Relaxed structures: Pm-3m TmAu(111) on Fm-3m SrS(100)

5 cells of TmAu(111) on 6 of SrS(100), with [1-21] along [011]; the film is strained by +3.0% and −0.9% in the plane and −0.8% along its normal. The learned potential PET-MAD placed the film on the substrate, for up to three pairs of terminations. DFT then relaxed up to 6 Å on each side of the interface, with the rest of the substrate held and the rest of the film rigid, and the same atoms of each slab alone.

The interface (30 Au, 36 S, 36 Sr and 30 Tm atoms), relaxed in r2SCAN+rVV10:
132
Lattice="-8.5205 0 0 -4.2603 -12.7808 0 0 0 43.2" pbc="T T F"
S -12.777 -12.777 7.225
S -8.517 -12.777 7.225
S -8.517 -8.517 7.225
S -4.257 -8.517 7.225
S -8.517 -4.257 7.225
S -4.257 -4.257 7.225
Sr -10.647 -10.648 7.271
Sr -6.387 -10.648 7.271
Sr -10.647 -6.388 7.271
Sr -6.387 -6.388 7.271
Sr -6.387 -2.128 7.271
Sr -2.126 -2.128 7.271
Sr -12.776 -12.777 10.213
Sr -8.516 -12.777 10.213
S -10.648 -10.646 10.228
S -6.387 -10.646 10.228
Sr -8.516 -8.517 10.213
Sr -4.255 -8.517 10.213
S -10.648 -6.386 10.228
S -6.387 -6.386 10.228
Sr -8.516 -4.256 10.213
Sr -4.255 -4.256 10.213
S -6.387 -2.126 10.228
S -2.127 -2.126 10.228
Sr -10.651 -10.651 13.235
Sr -6.39 -10.651 13.235
S -8.52 -8.521 13.235
S -4.26 -8.521 13.235
Sr -6.39 -6.39 13.235
Sr -2.13 -6.39 13.235
S -8.521 -4.26 13.235
S -4.26 -4.26 13.235
Sr -6.39 -2.13 13.235
Sr -2.13 -2.13 13.235
S -4.26 0 13.235
S 0 0 13.235
S -10.651 -10.651 16.247
S -6.39 -10.651 16.247
Sr -8.52 -8.521 16.247
Sr -4.26 -8.521 16.247
S -6.39 -6.39 16.247
S -2.13 -6.39 16.247
Sr -8.521 -4.26 16.247
Sr -4.26 -4.26 16.247
S -6.39 -2.13 16.247
S -2.13 -2.13 16.247
Sr -4.26 0 16.247
Sr 0 0 16.247
Sr -2.143 -2.131 19.21
S -8.503 -12.772 19.263
S -4.288 -12.776 19.261
Sr -10.652 -10.666 19.299
Sr -6.399 -10.633 19.265
S -8.525 -8.518 19.319
S -4.265 -8.525 19.317
Sr -6.393 -6.378 19.3
Sr -2.139 -6.41 19.262
S -8.548 -4.267 19.258
S -4.243 -4.271 19.261
Sr -6.389 -2.131 19.257
Sr -8.559 -4.192 22.246
S -6.395 -2.133 22.169
S -2.147 -2.133 22.231
S -10.662 -10.805 22.338
S -6.407 -10.589 22.292
S -10.668 -6.451 22.288
S -6.401 -6.238 22.342
Sr -4.254 -4.216 22.286
Sr -0.039 -0.074 22.253
Sr -4.252 -0.046 22.293
Sr -8.533 -8.499 22.389
Sr -4.272 -8.543 22.382
Tm -2.222 -2.135 24.93
Tm -10.748 -11.805 24.953
Tm -6.437 -10.144 24.978
Tm -10.706 -6.881 24.972
Tm -6.492 -5.202 24.957
Au -7.981 -12.468 25.734
Au -3.644 -9.456 25.672
Au -7.907 -7.548 25.69
Au -3.728 -4.553 25.742
Au -8.008 -2.148 25.816
Tm -5.171 -2.113 26.666
Tm -4.998 -12.453 26.896
Tm -9.292 -9.706 26.919
Tm -5.034 -7.319 26.928
Tm -9.263 -4.604 26.899
Au -10.673 -12.399 27.827
Au -6.411 -4.617 27.83
Au -2.353 -2.128 27.843
Au -6.456 -9.827 27.88
Au -10.709 -7.204 27.879
Tm -7.876 -12.363 28.828
Tm -3.599 -9.847 28.834
Tm -7.85 -7.205 28.846
Tm -3.62 -4.681 28.828
Tm -7.876 -2.135 28.867
Au -5.018 -2.131 29.688
Au -5.027 -12.364 29.849
Au -9.284 -9.781 29.863
Au -5.019 -7.281 29.875
Au -9.294 -4.694 29.852
Tm -10.699 -12.365 30.775
Tm -6.439 -9.809 30.775
Tm -10.699 -7.253 30.775
Tm -6.439 -4.697 30.775
Tm -2.179 -2.14 30.775
Au -7.888 -12.362 32.063
Au -3.627 -9.805 32.063
Au -7.888 -7.249 32.063
Au -3.627 -4.693 32.063
Au -7.888 -2.137 32.063
Tm -5.024 -12.363 32.858
Tm -9.284 -9.807 32.858
Tm -5.024 -7.251 32.858
Tm -9.284 -4.695 32.858
Tm -5.024 -2.139 32.858
Au -10.682 -12.366 33.796
Au -6.422 -9.81 33.796
Au -10.682 -7.254 33.796
Au -6.422 -4.698 33.796
Au -2.161 -2.142 33.796
Tm -7.852 -12.361 35.066
Tm -3.591 -9.805 35.066
Tm -7.852 -7.249 35.066
Tm -3.591 -4.693 35.066
Tm -7.852 -2.137 35.066
Au -4.962 -12.362 35.689
Au -9.222 -9.806 35.689
Au -4.962 -7.25 35.689
Au -9.222 -4.694 35.689
Au -4.962 -2.138 35.689

The strained slab of Pm-3m TmAu(111) alone (30 Au and 30 Tm atoms), relaxed in r2SCAN+rVV10:
60
Lattice="-8.5205 0 0 -4.2603 -12.7808 0 0 0 25.6" pbc="T T F"
Tm -10.747 -12.346 7.6
Tm -6.489 -9.79 7.6
Tm -10.746 -7.236 7.6
Tm -6.486 -4.677 7.6
Tm -2.227 -2.119 7.6
Au -7.904 -12.337 8.434
Au -3.644 -9.781 8.434
Au -7.905 -7.225 8.435
Au -3.643 -4.669 8.433
Au -7.904 -2.112 8.435
Tm -5.068 -12.344 9.481
Tm -9.328 -9.791 9.482
Tm -5.066 -7.233 9.48
Tm -9.328 -4.677 9.477
Tm -5.067 -2.122 9.481
Au -10.744 -12.338 10.457
Au -6.481 -9.776 10.457
Au -10.742 -7.222 10.458
Au -6.484 -4.667 10.457
Au -2.221 -2.11 10.459
Tm -7.891 -12.349 11.49
Tm -3.631 -9.793 11.49
Tm -7.891 -7.236 11.489
Tm -3.631 -4.681 11.489
Tm -7.891 -2.126 11.489
Au -5.033 -12.358 12.44
Au -9.293 -9.799 12.441
Au -5.033 -7.246 12.439
Au -9.293 -4.69 12.437
Au -5.033 -2.131 12.441
Tm -10.72 -12.354 13.414
Tm -6.46 -9.798 13.414
Tm -10.72 -7.242 13.414
Tm -6.46 -4.686 13.414
Tm -2.199 -2.129 13.414
Au -7.908 -12.351 14.702
Au -3.648 -9.794 14.702
Au -7.908 -7.238 14.702
Au -3.648 -4.682 14.702
Au -7.908 -2.126 14.702
Tm -5.045 -12.352 15.497
Tm -9.305 -9.796 15.497
Tm -5.045 -7.24 15.497
Tm -9.305 -4.684 15.497
Tm -5.045 -2.128 15.497
Au -10.703 -12.355 16.434
Au -6.442 -9.799 16.434
Au -10.703 -7.243 16.434
Au -6.442 -4.687 16.434
Au -2.182 -2.131 16.434
Tm -7.872 -12.35 17.705
Tm -3.612 -9.794 17.705
Tm -7.872 -7.238 17.705
Tm -3.612 -4.682 17.705
Tm -7.872 -2.126 17.705
Au -4.983 -12.351 18.327
Au -9.243 -9.795 18.327
Au -4.983 -7.239 18.327
Au -9.243 -4.683 18.327
Au -4.983 -2.127 18.327

The interface (30 Au, 36 S, 36 Sr and 30 Tm atoms), relaxed in r2SCAN+rVV10:
132
Lattice="-8.5205 0 0 -4.2603 -12.7808 0 0 0 43.2" pbc="T T F"
S -12.777 -12.777 7.293
S -8.517 -12.777 7.293
Sr -10.647 -10.648 7.339
Sr -6.387 -10.648 7.339
S -8.517 -8.517 7.293
S -4.257 -8.517 7.293
Sr -10.647 -6.388 7.339
Sr -6.387 -6.388 7.339
S -8.517 -4.257 7.293
S -4.257 -4.257 7.293
Sr -6.387 -2.128 7.339
Sr -2.126 -2.128 7.339
Sr -12.776 -12.777 10.281
Sr -8.516 -12.777 10.281
S -10.648 -10.646 10.296
S -6.387 -10.646 10.296
Sr -8.516 -8.517 10.281
Sr -4.255 -8.517 10.281
S -10.648 -6.386 10.296
S -6.387 -6.386 10.296
Sr -8.516 -4.256 10.281
Sr -4.255 -4.256 10.281
S -6.387 -2.126 10.296
S -2.127 -2.126 10.296
Sr -10.651 -10.651 13.303
Sr -6.39 -10.651 13.303
S -8.52 -8.521 13.303
S -4.26 -8.521 13.303
Sr -6.39 -6.39 13.303
Sr -2.13 -6.39 13.303
S -8.521 -4.26 13.303
S -4.26 -4.26 13.303
Sr -6.39 -2.13 13.303
Sr -2.13 -2.13 13.303
S -4.26 0 13.303
S 0 0 13.303
S -10.651 -10.651 16.315
S -6.39 -10.651 16.315
Sr -8.52 -8.521 16.315
Sr -4.26 -8.521 16.315
S -6.39 -6.39 16.315
S -2.13 -6.39 16.315
Sr -8.521 -4.26 16.315
Sr -4.26 -4.26 16.315
S -6.39 -2.13 16.315
S -2.13 -2.13 16.315
Sr -4.26 0 16.315
Sr 0 0 16.315
S -4.283 -12.776 19.288
Sr -10.604 -10.652 19.312
Sr -6.427 -10.65 19.337
S -4.282 -8.527 19.292
Sr -10.632 -6.405 19.326
Sr -6.408 -6.381 19.346
S -4.261 -4.277 19.335
S -8.525 -4.245 19.328
Sr -6.367 -2.116 19.322
Sr -2.151 -2.139 19.344
S -8.497 -8.508 19.373
S -4.236 -0.01 19.373
Sr -12.761 -12.735 22.186
S -10.639 -10.659 22.238
Sr -4.237 -8.579 22.194
S -10.673 -6.475 22.306
Sr -4.238 -4.352 22.319
Sr -8.502 -4.168 22.298
S -6.407 -2.054 22.29
S -6.411 -10.643 22.448
Sr -8.509 -8.455 22.513
S -6.421 -6.294 22.466
S -2.16 -2.215 22.465
Sr -4.25 -0.05 22.526
Au -9.64 -10.6 24.857
Au -9.68 -5.567 24.865
Au -5.413 -2.851 24.857
Au -5.353 -7.97 24.953
Au -1.08 -0.422 24.966
Tm -6.64 -10.603 25.237
Tm -6.731 -5.5 25.349
Tm -2.454 -2.917 25.321
Tm -11.021 -8.049 25.571
Tm -6.751 -0.367 25.59
Au -8.111 -8.075 26.181
Au -3.837 -0.348 26.181
Au -3.836 -10.618 26.636
Au -3.875 -5.51 26.556
Au -8.136 -2.933 26.574
Tm -9.42 -10.6 27.559
Tm -5.338 -8.07 27.62
Tm -9.492 -5.5 27.562
Tm -5.227 -2.926 27.56
Tm -1.079 -0.363 27.627
Au -2.391 -2.973 28.446
Au -10.929 -8.062 28.522
Au -6.647 -5.443 28.457
Au -6.665 -0.357 28.533
Au -6.643 -10.601 28.595
Tm -3.8 -10.614 29.593
Tm -8.107 -8.04 29.6
Tm -3.826 -5.511 29.568
Tm -8.086 -2.936 29.574
Tm -3.847 -0.406 29.603
Au -9.497 -10.623 30.459
Au -5.237 -8.067 30.459
Au -9.497 -5.511 30.459
Au -5.237 -2.954 30.459
Au -0.976 -0.398 30.459
Tm -6.652 -10.621 31.557
Tm -10.913 -8.065 31.557
Tm -6.652 -5.509 31.557
Tm -2.392 -2.953 31.557
Tm -6.652 -0.397 31.557
Au -3.833 -10.619 32.717
Au -8.093 -8.063 32.717
Au -3.833 -5.507 32.717
Au -8.093 -2.951 32.717
Au -3.833 -0.395 32.717
Tm -9.499 -10.618 33.632
Tm -5.238 -8.062 33.632
Tm -9.499 -5.506 33.632
Tm -5.238 -2.949 33.632
Tm -0.978 -0.393 33.632
Au -6.655 -10.616 34.642
Au -10.916 -8.06 34.642
Au -6.655 -5.504 34.642
Au -2.395 -2.948 34.642
Au -6.655 -0.392 34.642
Tm -3.822 -10.612 35.648
Tm -8.082 -8.056 35.648
Tm -3.822 -5.5 35.648
Tm -8.082 -2.943 35.648
Tm -3.822 -0.387 35.648

The strained slab of Pm-3m TmAu(111) alone (30 Au and 30 Tm atoms), relaxed in r2SCAN+rVV10:
60
Lattice="-8.5205 0 0 -4.2603 -12.7808 0 0 0 25.6" pbc="T T F"
Au -9.597 -10.584 7.552
Au -5.336 -8.028 7.552
Au -9.597 -5.471 7.551
Au -5.337 -2.916 7.552
Au -1.076 -0.359 7.552
Tm -6.714 -10.59 8.155
Tm -10.974 -8.033 8.155
Tm -6.714 -5.478 8.155
Tm -2.454 -2.921 8.155
Tm -6.714 -0.365 8.155
Au -3.882 -10.591 9.284
Au -8.142 -8.035 9.285
Au -3.882 -5.478 9.285
Au -8.142 -2.922 9.284
Au -3.882 -0.366 9.285
Tm -9.543 -10.588 10.252
Tm -5.282 -8.032 10.252
Tm -9.543 -5.475 10.252
Tm -5.283 -2.92 10.252
Tm -1.022 -0.363 10.252
Au -6.69 -10.584 11.132
Au -10.95 -8.027 11.132
Au -6.691 -5.472 11.132
Au -2.43 -2.914 11.131
Au -6.69 -0.359 11.132
Tm -3.847 -10.597 12.277
Tm -8.107 -8.041 12.277
Tm -3.847 -5.485 12.277
Tm -8.108 -2.929 12.277
Tm -3.847 -0.373 12.278
Au -9.515 -10.6 13.142
Au -5.255 -8.043 13.142
Au -9.515 -5.487 13.142
Au -5.255 -2.931 13.142
Au -0.995 -0.375 13.142
Tm -6.671 -10.598 14.239
Tm -10.931 -8.042 14.239
Tm -6.671 -5.486 14.239
Tm -2.411 -2.929 14.239
Tm -6.671 -0.373 14.239
Au -3.851 -10.596 15.4
Au -8.111 -8.04 15.4
Au -3.851 -5.484 15.4
Au -8.111 -2.928 15.4
Au -3.851 -0.371 15.4
Tm -9.517 -10.595 16.315
Tm -5.257 -8.039 16.315
Tm -9.517 -5.482 16.315
Tm -5.257 -2.926 16.315
Tm -0.996 -0.37 16.315
Au -6.674 -10.593 17.324
Au -10.934 -8.037 17.324
Au -6.674 -5.481 17.324
Au -2.413 -2.925 17.324
Au -6.674 -0.368 17.324
Tm -3.841 -10.589 18.331
Tm -8.101 -8.033 18.331
Tm -3.841 -5.476 18.331
Tm -8.101 -2.92 18.331
Tm -3.841 -0.364 18.331
